Relaxed structures: Mo3Sc on amorphous HfSiO4

The learned potential PET-MAD made the oxide and the electrode by melting and quenching. DFT then relaxed the atoms toward forces of 0.1 eV/Å.

A periodic stack of oxide and electrode (Hf19Mo50O76Sc17Si19), relaxed in r2SCAN:
181
Lattice="10.5 0 0 0 10.5 0 0 0 26.3049" pbc="T T T"
O 6.702 2.244 0.334
O 7.474 7.328 0.318
O 1.038 0.996 0.529
Si 10.086 1.793 0.539
O 2.266 9.172 0.595
O 5.891 9.424 0.861
O 6.343 4.846 1.093
O 4.398 6.671 1.107
Hf 0.003 8.396 1.271
O 0.628 6.547 1.358
Si 7.189 8.506 1.36
O 8.653 9.243 1.547
Hf 5.873 0.957 1.558
O 3.868 1.27 1.825
O 9.138 4.792 1.764
Si 4.917 5.308 1.792
O 3.768 4.173 1.946
O 9.421 2.01 2.022
Hf 7.646 3.551 2.102
Hf 2.301 0.013 2.169
Si 10.255 5.72 2.459
O 0.43 9.85 2.682
O 6.901 7.897 2.839
O 7.243 0.594 2.876
O 5.749 2.631 2.921
O 9.454 7.102 3.039
O 3.41 9.048 2.996
O 5.396 5.658 3.301
Hf 9.12 0.233 3.383
Hf 3.89 2.806 3.396
O 0.678 5.049 3.586
O 2.421 1.14 3.938
Si 8.129 7.635 3.88
O 7.738 4.075 3.978
Si 3.361 8.41 4.468
O 8.512 9.07 4.52
O 3.388 4.762 4.661
O 1.979 7.616 4.69
Si 4.731 5.701 4.756
O 7.681 6.551 4.962
O 4.515 7.337 5.039
O 9.447 0.936 5.183
Hf 1.564 5.788 5.247
Si 7.412 4.978 5.269
Si 2.955 0.753 5.484
O 3.679 9.715 5.453
O 3.984 2.022 5.575
O 5.813 4.93 5.702
O 10.356 6.051 6.105
Sc 8.035 10.176 6.413
O 1.714 0.461 6.468
O 8.272 4.48 6.525
O 0.299 3.534 6.685
Hf 10.469 1.524 6.963
Si 9.8 4.809 6.981
Sc 4.927 8.728 7.112
Sc 4.68 2.829 7.557
O 9.829 5.238 8.52
Sc 1.794 9.614 8.455
Mo 6.078 0.249 8.657
Mo 8.115 1.531 8.682
Sc 3.472 6.289 8.725
Mo 9.171 9.436 8.788
Mo 1.842 3.342 8.949
Mo 6.593 7.914 9.23
Mo 6.276 5.09 9.382
Mo 0.391 6.835 9.504
Mo 3.396 1.53 9.657
Mo 0.009 1.078 9.893
Mo 6.349 2.679 10.114
Mo 4.493 9.279 10.057
Sc 9.341 4.202 10.153
Mo 4.197 3.839 10.674
Mo 7.69 10.233 10.749
Mo 8.177 7.221 10.889
Mo 10.366 8.94 10.875
Mo 1.974 5.336 11.075
Mo 2.274 7.841 11.084
Mo 1.25 2.916 11.251
Sc 4.77 6.621 11.296
Mo 2.177 10.481 11.436
Mo 5.317 0.705 11.685
Mo 8.388 2.091 11.735
Sc 6.964 4.909 12.169
Mo 6.523 8.504 12.352
Mo 10.356 0.681 12.729
Sc 10.225 6.173 12.73
Mo 3.191 1.863 12.759
Mo 3.942 9.171 13.066
Mo 5.874 2.619 13.324
Mo 4.004 4.417 13.294
Mo 8.98 8.841 13.25
Mo 2.578 6.532 13.447
Mo 7.628 0.583 13.627
Mo 1.11 8.791 13.583
Mo 8.667 3.41 14.024
Mo 5.274 6.705 14.178
Sc 1.136 3.554 14.254
Mo 7.769 6.592 14.324
Mo 2.144 0.417 14.705
Mo 4.986 0.479 14.693
Mo 6.481 9.084 15.021
Mo 9.757 0.395 15.303
Mo 6.284 4.284 15.266
Mo 3.533 8.213 15.467
Mo 3.848 2.636 15.582
Mo 1.106 6.474 15.633
Mo 9.399 8.022 15.639
Mo 9.44 5.131 15.796
Mo 3.568 5.251 15.853
Mo 6.828 2.073 16.098
Mo 9.402 2.648 16.391
Mo 1.294 9.209 16.352
Mo 1.538 1.872 16.639
Sc 6.252 6.616 16.926
Mo 1.452 4.41 17.053
Sc 7.746 10.346 17.317
Sc 3.869 0.045 17.416
Sc 4.898 3.696 17.941
Sc 2.62 7.05 18.011
Sc 7.945 3.998 18.407
O 6.392 5.351 18.686
Sc 0.66 10.473 18.717
Si 7.22 7.949 19.012
O 7.324 9.652 19.303
O 4.318 0.089 19.652
O 5.764 7.796 19.975
Hf 4.976 5.911 20.144
O 2.934 6.482 20.081
O 8.325 7.293 20.113
O 5.268 3.734 20.244
O 10.107 9.324 20.261
O 7.972 3.198 20.41
O 1.852 10.369 20.595
O 0.376 6.814 20.671
Si 3.28 0.572 20.817
Si 9.662 7.854 20.754
Hf 6.002 9.922 20.775
Si 6.428 2.953 21.032
O 6.444 1.321 21.125
O 1.489 4.463 21.12
Si 1.739 6.04 21.107
O 3.121 2.102 21.252
O 0.26 1.755 21.564
Hf 0.254 10.277 22.01
Hf 8.863 2.235 22.1
O 4.77 5.83 22.101
O 4.13 10.386 22.155
O 6.801 8.957 22.296
Hf 1.761 3.004 22.414
O 9.441 8.229 22.408
O 6.738 3.358 22.587
O 2.072 6.5 22.642
Si 7.949 8.371 23.226
O 10.119 3.403 23.364
O 1.366 9.066 23.367
Si 3.905 0.5 23.687
O 2.391 1.15 23.73
O 2.783 4.057 23.72
Hf 3.876 5.678 23.794
O 7.736 6.894 23.793
O 8.008 1.606 23.929
O 10.39 0.482 24.054
O 5.064 1.479 24.172
Hf 0.923 7.213 24.201
O 8.187 9.434 24.442
Si 8.86 0.388 24.585
Hf 6.419 2.861 24.563
O 10.377 5.612 24.748
Si 9.719 4.143 24.775
O 5.401 4.587 24.759
O 5.193 7.168 24.832
O 3.682 9.835 24.835
O 8.08 4.29 24.992
O 2.652 6.992 25.12
Hf 1.545 10.19 25.084
Hf 6.847 6.021 25.312
O 0.174 8.591 25.599
O 10.228 3.16 25.988
O 9.03 0.761 26.147
Hf 4.044 8.109 26.143

A periodic stack of oxide and electrode (Hf19Mo50O76Sc17Si19), relaxed in r2SCAN:
181
Lattice="10.5 0 0 0 10.5 0 0 0 26.7656" pbc="T T T"
O 9.405 6.173 0.098
Hf 9.814 4.149 0.323
O 1.371 4.196 0.341
O 2.211 9.941 0.326
O 4.92 0.102 0.808
O 8.884 0.463 0.785
O 3.819 4.732 0.778
Hf 5.543 8.637 0.897
O 3.201 2.151 1.017
Si 2.668 3.701 1.219
O 1.878 7.099 1.242
O 7.381 8.225 1.211
Hf 1.012 8.842 1.476
O 9.917 2.628 1.821
Hf 8.557 6.775 1.819
Si 9.62 1.074 2.093
O 5.591 3.198 2.147
O 6.887 5.69 2.218
O 9.478 4.944 2.288
O 0.45 0.221 2.399
Hf 4.865 1.411 2.425
O 4.615 7.97 2.496
O 2.361 3.899 2.789
Si 6.306 4.391 2.98
O 9.82 7.968 3.024
O 2.34 9.159 3.211
O 6.313 0.504 3.43
O 8.807 1.221 3.529
O 3.387 1.23 3.638
Si 3.61 8.261 3.686
O 7.492 3.64 3.774
Hf 9.442 3.583 3.786
O 5.213 4.877 4.114
Hf 1.639 0.413 4.211
O 0.864 2.337 4.326
Si 1.766 3.726 4.259
Si 7.602 0.388 4.395
O 2.993 7.006 4.543
O 8.129 9.346 4.501
O 0.583 4.789 4.557
Si 9.588 8.579 4.582
O 4.448 9.132 4.799
O 0.212 9.673 4.961
O 3.002 3.779 5.312
Si 4.522 4.372 5.46
O 9.533 7.377 5.693
O 8.987 4.022 5.78
O 7.423 1.032 5.869
O 2.631 0.174 6.046
Si 3.038 6.751 6.145
Si 3.812 9.571 6.209
O 5.27 3.191 6.254
O 4.376 5.77 6.377
Hf 10.136 5.535 6.488
O 1.739 6.044 6.742
Sc 7.497 2.97 6.83
O 3.35 8.166 6.928
O 4.807 10.298 7.241
Hf 3.919 1.804 7.263
Sc 6.255 6.422 7.647
Sc 6.911 10.457 7.875
Mo 9.059 8.079 8.059
Sc 0.121 0.478 8.353
Sc 2.008 5.331 8.751
Mo 10.01 3.508 8.944
Mo 8.998 5.935 9.172
Sc 3.953 8.947 9.301
Mo 2.092 2.331 9.516
Mo 5.229 2.495 9.462
Mo 8.02 2.002 9.633
Mo 6.907 4.466 9.638
Mo 0.317 7.957 9.809
Mo 7.082 8.055 9.856
Mo 5 6.224 10.112
Mo 8.973 9.832 10.49
Mo 1.449 10.165 10.64
Mo 6.462 0.041 10.802
Mo 3.492 3.913 10.931
Mo 4.029 0.888 11
Mo 10.127 1.821 11.034
Mo 2.787 6.903 11.099
Sc 0.427 4.919 11.23
Mo 8.305 4.01 11.708
Mo 6.147 2.595 11.823
Mo 8.1 6.58 11.843
Mo 5.403 8.097 12.068
Mo 1.795 2.206 12.192
Mo 5.258 5.1 12.453
Sc 0.414 7.808 12.505
Mo 7.956 9.069 12.729
Mo 2.906 9.671 12.659
Mo 8.291 1.27 12.854
Mo 2.189 4.932 13.307
Mo 4.067 2.604 13.439
Mo 5.564 0.316 13.552
Mo 9.993 3.246 13.609
Mo 3.642 7.266 13.558
Sc 0.194 0.044 13.94
Mo 9.605 5.716 13.948
Mo 6.605 5.976 14.378
Mo 6.903 3.229 14.475
Mo 6.159 8.575 14.697
Mo 1.912 2.283 14.82
Mo 8.994 7.952 14.919
Mo 3.533 10.119 14.99
Mo 3.856 4.811 15.079
Mo 7.678 0.522 15.167
Sc 1.553 7.659 15.401
Mo 4.831 2.083 15.835
Mo 9.786 2.276 15.833
Mo 0.799 4.813 15.81
Mo 4.465 7.388 16.035
Mo 8.507 4.682 16.157
Mo 5.643 4.647 16.767
Mo 6.903 7.081 16.904
Mo 8.404 9.216 16.867
Mo 2.533 3.501 16.985
Sc 2.058 0.706 17.124
Sc 5.479 10.008 17.099
Sc 7.356 2.272 17.416
Sc 9.757 6.81 17.919
Sc 3.24 5.921 17.971
O 9.81 8.935 18.422
Sc 10.207 3.583 18.517
Mo 7.332 5.022 18.549
Sc 4.573 2.865 18.707
O 0.377 0.494 19.757
Si 10.461 9.44 19.776
O 1.273 8.566 20.165
O 10.03 6.51 20.284
O 10.456 2.92 20.409
Si 8.947 5.245 20.563
O 4.675 2.759 20.779
O 7.356 5.721 20.836
Si 0.564 1.587 20.979
O 9.524 9.113 21.133
O 2.154 1.75 21.275
Hf 5.921 4.45 21.378
Hf 0.558 7.543 21.69
Si 3.673 1.948 21.755
O 4.396 5.591 21.926
O 4.164 0.415 22.009
O 9.415 4.907 22.153
O 10.432 0.875 22.373
O 2.463 8.14 22.491
O 1.335 5.755 22.567
Hf 8.783 9.568 22.968
O 3.687 2.869 23.084
O 6.701 3.839 23.094
Si 0.132 4.729 23.182
Hf 3.235 6.384 23.239
O 7.062 0.082 23.315
O 7.546 8.005 23.297
Hf 3.559 9.634 23.306
O 0.708 3.245 23.354
O 10.19 8.122 23.513
O 4.786 7.931 23.686
Hf 0.669 1.493 24.216
Si 6.326 7.704 24.307
O 2.158 0.042 24.352
Si 3.591 3.332 24.621
O 9.491 0.051 24.736
O 3.324 4.944 24.703
O 10.225 5.262 24.665
Si 6.397 0.035 24.773
O 4.764 0.2 24.791
O 6.408 6.22 24.92
Hf 6.599 4.236 24.997
O 1.927 7.068 25.073
O 2.438 2.36 25.262
Hf 10.481 7.219 25.335
O 4.993 3.084 25.386
O 6.502 8.983 25.413
O 7.256 1.063 25.701
O 9.986 2.147 25.829
Si 8.867 0.939 25.992
O 8.025 3.817 26.224
Hf 3.335 0.737 26.305
O 4.488 7.515 26.481
Hf 3.009 6.291 26.661
O 10.272 8.579 26.752

A periodic stack of oxide and electrode (Hf19Mo50O76Sc17Si19), relaxed in r2SCAN:
181
Lattice="10.5 0 0 0 10.5 0 0 0 26.6514" pbc="T T T"
O 5.519 9.681 0.209
Hf 1.233 2.597 0.277
O 9.803 2.254 0.504
O 3.52 5.702 0.521
Hf 10.199 6.413 0.588
O 1.2 7.763 0.749
Si 2.113 9.089 0.832
O 8.011 9.81 0.958
O 5.622 7.347 1.585
O 8.84 7.254 1.621
Si 5.104 8.9 1.569
O 1.291 10.301 1.602
O 3.486 8.825 1.716
O 2.246 2.574 2.02
O 0.225 5.066 2.018
O 7.588 3.052 2.122
Hf 4.45 5.909 2.153
O 4.775 3.686 2.333
Hf 8.152 8.766 2.704
O 5.953 9.489 2.828
Si 3.557 2.587 2.886
Si 6.314 3.579 2.976
O 4.404 1.255 3.098
Si 0.608 10.335 3.099
O 9.98 9.215 3.26
O 10.411 1.268 3.406
O 6.38 5.181 3.373
Si 10.47 5.164 3.582
O 3.244 6.374 3.612
Hf 8.675 1.986 3.912
O 8.892 5.004 3.937
O 7.74 0.289 3.965
O 0.647 6.496 4.235
O 7.614 7.398 4.207
O 1.823 10.114 4.169
Hf 5.699 0.415 4.345
O 6.418 2.65 4.294
O 3.221 3.219 4.356
O 0.619 3.869 4.368
Si 7.561 5.834 4.429
Si 2.17 6.58 4.809
O 4.354 9.623 5.008
Si 1.979 3.769 5.234
Si 2.788 9.516 5.305
O 2.394 7.956 5.622
O 8.622 2.36 5.823
O 2.302 5.272 5.806
O 7.282 5.228 5.925
O 5.733 1.169 6.452
O 1.886 2.783 6.523
Hf 6.777 3.151 6.585
O 2.58 10.395 6.688
Hf 3.795 1.914 7.036
O 4.82 3.648 6.955
Sc 0.911 0.885 7.711
Mo 9.217 2.194 7.914
Sc 8.218 5.712 7.871
Sc 1.233 3.921 8.338
Sc 3.055 9.471 8.622
Sc 6.23 0.61 8.658
Sc 5.092 4.279 8.915
Mo 7.662 3.215 9.309
Mo 8.914 0.207 9.479
Sc 0.371 7.17 9.746
Sc 3.053 1.843 10.033
Sc 5.512 7.696 10.137
Mo 0.729 10.033 10.245
Mo 7.799 5.832 10.346
Mo 8.386 8.268 10.326
Mo 0.144 2.252 10.377
Mo 10.307 4.629 10.837
Mo 5.788 2.383 11.116
Sc 2.875 4.897 11.225
Mo 2.502 8.354 11.285
Mo 4.358 10.07 11.373
Mo 6.791 0.128 11.562
Mo 9.205 0.813 12.2
Mo 8.572 3.274 12.151
Sc 6.147 4.91 12.438
Mo 1.437 0.884 12.535
Mo 7.219 8.124 12.473
Sc 10.291 8.693 12.583
Mo 8.786 6.152 12.72
Mo 4.408 7.219 12.681
Mo 4.08 1.696 12.945
Mo 1.078 3.397 12.99
Sc 1.342 6.178 13.572
Mo 2.653 9.324 13.64
Mo 6.907 2.191 13.739
Mo 5.338 9.645 13.941
Sc 3.878 4.344 14.384
Mo 7.858 10.145 14.357
Mo 9.809 2.184 14.532
Mo 6.39 6.574 14.712
Mo 8.617 4.592 14.752
Mo 0.124 10.286 14.927
Mo 2.381 1.77 15.049
Mo 8.952 7.62 14.966
Mo 3.864 7.376 15.147
Mo 5.185 1.185 15.42
Mo 0.973 3.955 15.724
Mo 1.196 8.051 15.68
Mo 6.37 3.686 15.995
Mo 6.228 8.666 16.238
Mo 3.322 9.991 16.237
Mo 8.119 1.309 16.386
Mo 10.354 6.082 16.754
Mo 3.652 3.288 16.899
Mo 2.517 5.779 16.87
Mo 9.102 9.168 16.927
Mo 0.721 1.297 16.964
Mo 5.147 5.807 17.03
Mo 9.048 3.522 17.227
Mo 7.676 6.048 17.254
Mo 4.048 8.097 17.626
Mo 0.934 9.247 17.761
Mo 3.01 1.121 18.028
Sc 5.885 0.398 18.051
Mo 6.887 4.121 18.502
Sc 1.267 3.596 18.696
Sc 9.413 0.984 18.987
Si 0.174 6.587 19.211
O 0.593 8.3 19.787
O 1.174 5.34 19.86
O 6.008 10.149 20.238
O 3.209 0.557 20.371
O 9.534 6.481 20.391
O 8.732 9.682 20.373
O 0.523 0.237 20.817
O 1.634 2.781 20.755
O 6.213 4.607 20.794
Si 10.294 9.225 20.898
Hf 7.854 5.757 20.969
O 7.009 7.658 21.042
Si 7.25 9.236 20.963
Si 4.463 10.132 21.006
Si 1.847 1.205 21.092
O 4.068 8.591 21.109
Hf 1.538 4.836 21.802
O 3.482 5.171 21.821
O 1.716 6.889 21.901
O 8.663 4.185 22.213
O 4.717 0.318 22.441
O 10.097 8.654 22.373
O 8.141 1.438 22.471
Hf 5.199 4.484 22.496
Hf 3.556 7.355 22.623
O 7.096 9.605 22.563
O 2.159 1.136 22.736
Si 8.874 2.757 22.945
O 10.472 2.457 22.961
O 6.038 2.81 23.034
O 5.345 6.409 23.098
O 0.21 5.497 23.211
O 7.89 6.389 23.269
O 2.208 8.951 23.318
Hf 6.418 0.976 23.466
O 2.138 3.679 23.606
Hf 0.741 7.524 23.586
Hf 6.614 7.927 23.629
Si 1.39 2.255 23.702
O 4.724 8.724 24.001
Hf 9.094 5.288 24.328
Hf 3.374 10.189 24.336
O 2.56 6.603 24.362
O 8.569 3.208 24.53
O 4.605 4.215 24.618
O 4.623 1.359 24.789
O 1.387 1.572 25.148
O 10.059 6.921 25.188
O 7.246 0.55 25.297
O 7.281 8.429 25.374
Si 4.735 2.821 25.539
Hf 2.833 4.972 25.455
O 2.595 9.653 26.047
O 1.02 4.433 26.169
O 3.325 3.021 26.328
Si 7.084 9.77 26.301
O 6.112 2.94 26.367
O 8.685 4.976 26.386
Hf 8.128 3.085 26.598

A periodic stack of oxide and electrode (Hf19Mo50O76Sc17Si19), relaxed in r2SCAN:
181
Lattice="10.5 0 0 0 10.5 0 0 0 26.5331" pbc="T T T"
O 8.525 1.965 0.096
Si 10.119 2.014 0.189
O 0.212 0.507 0.27
O 6.045 2.695 0.316
O 3.252 3.503 0.27
O 9.344 6.596 0.329
Hf 4.328 1.751 0.427
O 3.462 10.25 0.435
O 6.825 7.441 0.79
Si 7.483 2.854 0.958
O 1.365 5.075 1.039
O 7.925 4.378 1.104
Hf 0.507 6.887 1.244
O 9.648 8.857 1.188
O 10.485 2.716 1.621
O 3.368 6.611 1.566
Si 0.124 10.075 1.609
O 1.544 9.276 1.802
O 2.641 1.441 1.871
Hf 1.993 3.389 2.019
Hf 7.957 6.133 1.985
O 5.172 1.195 2.168
Si 2.943 10.219 2.192
O 7.647 2.109 2.509
O 4.247 9.238 2.549
O 9.806 6.26 2.834
O 10.128 0.391 2.893
O 3.364 4.428 3.036
Si 3.317 6.054 3.122
Si 6.264 1.504 3.265
O 7.107 5.162 3.535
O 7.442 7.814 3.476
Hf 9.769 2.193 3.657
O 0.786 3.705 3.699
O 1.804 6.41 3.701
O 2.497 10.439 3.821
Hf 5.363 8.54 3.921
O 6.534 0.051 4.043
O 4.503 6.765 3.954
O 5.939 2.546 4.41
Hf 0.267 5.426 4.531
O 8.979 3.858 4.869
Si 8.311 7.918 4.866
Si 7.697 4.911 4.988
O 9.712 8.656 5.013
O 8.556 0.95 5.22
O 0.392 1.753 5.318
Si 3.082 10.379 5.32
O 8.577 6.335 5.367
O 4.361 9.366 5.429
Si 7.231 0.043 5.605
O 7.194 8.853 5.731
O 3.49 1.383 5.829
Hf 10.409 10.322 6.043
O 6.717 4.494 6.194
Hf 5.422 2.804 6.316
O 0.942 4.792 6.283
O 1.894 9.816 6.332
Hf 1.959 2.85 6.383
O 6.198 0.763 6.636
O 3.765 3.735 6.843
Sc 9.122 2.455 6.925
Sc 0.303 4.843 8.245
Sc 4.936 10.423 8.31
Mo 7.3 4.267 8.541
Sc 1.725 9.721 8.547
Sc 6.223 7.398 8.636
Mo 9.458 0.222 8.698
Mo 6.935 1.785 8.739
Mo 0.973 2.038 8.735
Sc 3.886 3.444 8.904
Sc 2.848 6.841 9.756
Mo 9.042 3.081 9.879
Mo 7.348 9.437 10.044
Sc 8.756 6.198 10.276
Mo 5.632 5.375 10.355
Mo 2.944 1.153 10.536
Mo 10.297 8.884 10.469
Mo 5.6 1.188 10.758
Mo 0.365 1.08 10.899
Mo 4.44 8.821 10.962
Sc 1.412 3.894 11.147
Mo 8.191 0.794 11.448
Mo 4.328 3.416 11.578
Mo 7.345 3.96 11.689
Mo 6.543 7.351 11.66
Mo 0.638 6.626 11.821
Mo 2.089 9.438 11.852
Mo 3.195 6.207 12.273
Mo 8.755 8.61 12.409
Mo 6.192 9.83 12.696
Mo 4.02 0.615 12.926
Mo 10.401 10.38 13.222
Mo 1.635 1.675 13.292
Mo 6.227 2.294 13.313
Sc 9.458 2.829 13.28
Sc 5.594 5.435 13.431
Sc 8.952 6.098 13.652
Mo 4.175 8.195 13.679
Mo 3.377 3.528 13.753
Mo 0.997 4.826 13.895
Mo 1.256 7.819 13.95
Mo 8.016 0.301 14.331
Mo 6.873 8.112 14.659
Mo 2.3 9.999 14.927
Mo 7.46 4.386 15.008
Mo 3.204 5.868 15.016
Mo 9.541 8.6 15.25
Mo 5.258 10.335 15.413
Mo 3.44 1.649 15.683
Sc 0.018 1.169 16.032
Mo 5.034 3.718 16.04
Mo 1.869 3.57 16.074
Mo 0.678 6.233 16.06
Mo 7.505 2.149 16.159
Mo 5.78 6.34 16.152
Mo 9.582 4.19 16.273
Mo 3.309 8.106 16.381
Mo 7.943 9.755 16.64
Mo 8.491 6.547 16.654
Mo 5.594 8.557 17.244
Sc 0.655 8.569 17.442
Mo 5.771 1.264 17.52
Mo 3.373 5.648 17.523
Sc 3.346 0.005 17.889
Mo 3.676 3.279 18.084
Sc 7.124 4.225 18.207
Sc 0.77 4.612 18.752
O 10.411 8.539 19.44
O 6.255 1.114 19.889
O 7.97 9.656 19.899
O 4.314 2.86 20.107
O 6.929 3.677 20.537
O 0.388 6.035 20.53
Si 9.431 9.423 20.471
Si 5.792 2.512 20.633
O 0.723 3.601 20.611
Si 0.481 7.597 20.727
Si 6.726 10.3 20.745
O 5.436 9.3 20.809
O 10.296 0.09 21.108
Hf 2.581 3.032 21.154
O 1.677 8.402 21.378
O 2.55 1.049 21.608
O 9.544 8.12 21.57
O 3.269 4.772 21.899
O 7.281 0.146 22.213
O 5.709 2.291 22.24
Hf 0.096 4.696 22.201
O 4.351 7.197 22.184
Si 5.366 8.448 22.209
Hf 1.37 10.229 22.296
O 6.861 7.885 22.379
O 8.624 5.367 22.561
Hf 7.134 3.787 22.78
Si 4.173 5.706 22.823
O 9.495 3.082 23.016
O 1.422 3.37 23.146
O 5.609 5.048 23.187
Hf 8.452 7.245 23.221
O 0.69 6.388 23.338
O 4.969 9.534 23.374
O 0.555 0.85 23.72
Si 0.256 2.422 23.842
Hf 6.465 0.746 23.985
O 2.206 8.718 24.026
O 3.193 6.081 24.198
O 7.197 2.538 24.251
Si 1.81 7.107 24.26
O 9.493 8.339 24.504
O 7.233 7.034 24.937
O 4.666 0.913 25.071
Hf 3.818 9.526 25.134
O 7.317 10.018 25.319
O 0.232 2.781 25.443
O 4.794 7.97 25.68
O 1.653 6.982 25.888
Si 5.981 6.91 26.005
Hf 8.402 8.524 26.081
O 5.224 5.522 26.211
Hf 3.225 5.529 26.452

A periodic stack of oxide and electrode (Hf19Mo50O76Sc17Si19), relaxed in r2SCAN:
181
Lattice="10.5 0 0 0 10.5 0 0 0 26.9098" pbc="T T T"
O 9.88 7.337 0.092
Hf 8.09 5.721 0.313
O 9.562 2.456 0.534
O 4.034 8.107 0.531
O 1.123 9.553 0.472
O 6.663 4.39 0.59
Si 5.404 3.449 0.928
O 3.957 4.316 1.068
O 9.08 10.151 1.563
Hf 0.632 6.411 1.672
O 2.746 6.293 1.841
O 7.263 6.982 1.791
O 5.657 9.633 2.045
O 9.388 5.391 2.077
Si 4.336 8.689 2.057
Hf 7.491 8.948 2.061
Si 1.399 9.581 2.076
Hf 9.525 1.521 2.234
O 1.351 4.253 2.255
Si 2.903 4.727 2.304
O 5.532 2.732 2.353
O 2.96 9.438 2.48
O 0.52 8.326 2.631
O 0.834 0.435 2.797
O 7.755 1.63 3.083
O 4.755 7.507 3.095
Si 6.632 2.719 3.569
O 7.306 4.207 3.629
O 0.859 6.275 3.748
O 3.531 4.452 3.757
Hf 7.562 6.184 3.798
O 8.425 8.199 3.752
O 10.315 2.454 3.852
Hf 10.373 4.49 3.873
Hf 10.304 7.714 4.734
Hf 1.018 0.976 4.915
O 9.188 5.844 4.865
O 5.903 2.347 4.957
Hf 4.614 7.454 5.065
Si 2.844 4.795 5.226
O 4.152 9.381 5.195
O 1.32 4.213 5.296
O 6.406 6.633 5.346
O 0.779 9.525 5.42
O 3.069 6.359 5.459
O 2.668 1.576 5.751
O 3.596 3.967 6.377
O 10.495 1.526 6.466
Hf 4.652 2.269 6.478
O 0.695 7.38 6.552
Si 4.13 9.5 6.807
Sc 1.474 2.894 7.077
O 4.92 8.077 7.198
Si 0.973 9.004 7.172
O 4.829 0.362 7.293
O 2.65 9.117 7.389
Sc 6.818 7.087 7.681
Mo 1.046 5.809 8.219
Sc 9.699 0.971 8.328
Mo 9.71 7.704 8.402
Mo 3.029 4.165 8.92
Sc 3.641 7.473 9.037
Sc 5.761 0.929 9.163
Mo 5.848 3.822 9.19
Mo 8.808 5.592 9.419
Mo 0.305 3.722 9.507
Mo 8.072 9.111 9.553
Mo 1.823 1.328 9.802
Mo 8.189 3.295 10.177
Mo 6.257 6.066 10.548
Mo 1.214 6.488 10.522
Sc 0.471 9.36 10.554
Mo 3.836 2.277 10.66
Mo 7.926 0.763 10.988
Mo 3.903 5.096 11.036
Mo 3.299 9.842 11.019
Mo 8.787 7.416 11.168
Sc 6.03 8.948 11.176
Mo 10.265 1.75 11.348
Mo 1.843 3.554 11.617
Mo 5.986 3.348 11.759
Mo 3.889 7.511 12.02
Sc 10.004 4.683 12.128
Mo 5.263 1.018 12.521
Mo 8.797 9.489 12.614
Mo 7.505 5.197 12.781
Sc 2.167 0.804 12.952
Mo 8.203 2.378 13.043
Mo 2.05 6.015 13.114
Mo 1.535 8.581 13.268
Mo 5.052 5.421 13.392
Mo 3.632 3.287 13.471
Mo 6.622 7.697 13.597
Mo 4.355 9.42 13.673
Sc 9.636 7.003 13.887
Mo 7.079 0.098 14.138
Mo 0.179 2.534 14.11
Mo 10.453 10.119 14.515
Mo 6.388 3.079 14.718
Mo 8.779 4.346 14.969
Mo 1.091 4.857 14.996
Mo 3.766 7.007 14.952
Mo 4.55 1.249 15.175
Mo 6.765 6.143 15.513
Mo 8.915 1.529 15.698
Mo 1.991 2.068 15.671
Mo 8.425 8.771 15.661
Mo 1.099 7.599 15.815
Mo 2.554 9.964 15.767
Mo 4.421 4.237 15.88
Mo 5.335 8.807 15.957
Mo 9.511 6.453 16.646
Sc 6.831 0.574 16.985
Sc 0.025 3.498 17.224
Mo 2.476 5.142 17.277
Mo 3.198 8.154 17.374
Sc 7.29 4.223 17.545
Sc 10.334 9.886 17.455
Mo 4.722 6.147 17.709
Sc 3.304 2.183 17.879
Sc 7.07 7.745 17.902
Sc 0.926 6.811 18.828
O 9.707 9.462 19.596
O 7.683 4.446 19.847
O 4.961 5.592 19.812
Hf 3.095 4.775 19.867
O 7.542 7.456 19.933
O 3.182 2.711 20.092
Si 8.932 8.2 20.345
O 1.214 1.03 20.533
O 1.599 5.726 20.848
O 10.111 7.177 20.832
Hf 9.921 0.473 21.014
O 8.915 2.164 20.959
Si 8.542 3.717 21.019
Si 2.606 1.595 21.137
Hf 6.501 5.808 21.061
O 3.737 0.46 21.362
O 9.813 4.59 21.487
Si 0.239 5.903 21.706
O 8.52 9.157 21.679
O 7.373 3.982 22.206
O 5.966 9.065 22.282
O 5.096 5.671 22.528
O 7.521 6.887 22.472
O 6.471 1.548 22.598
O 2.363 2.206 22.624
Hf 5.079 0.219 22.739
Si 7.407 8.455 22.705
O 10.491 0.072 22.822
O 0.388 6.218 23.275
Si 6.839 2.925 23.372
O 2.978 4.502 23.579
Si 4.56 4.903 23.824
Si 2.216 3.118 23.944
O 5.471 3.536 23.964
O 7.694 8.886 24.245
O 0.667 3.27 24.334
Si 0.508 10.131 24.259
O 2.104 10.082 24.384
O 7.999 2.691 24.462
O 4.596 0.622 24.637
O 10.45 8.644 24.808
Hf 0.437 6.625 25.22
O 5.289 8.647 25.22
O 2.929 2.539 25.282
O 4.547 5.586 25.292
O 10.187 0.548 25.392
O 2.372 7.526 25.426
Hf 9.637 2.943 25.515
Si 6.834 8.321 25.53
Hf 3.45 9.321 25.699
O 9.436 4.945 25.831
O 7.17 6.782 25.837
Si 4.064 1.568 25.878
O 5.212 2.408 26.628
Hf 9.723 9.437 26.641
O 1.433 5.601 26.688
Hf 3.354 6.277 26.685
O 7.593 9.114 26.784
O 3.487 0.428 26.86
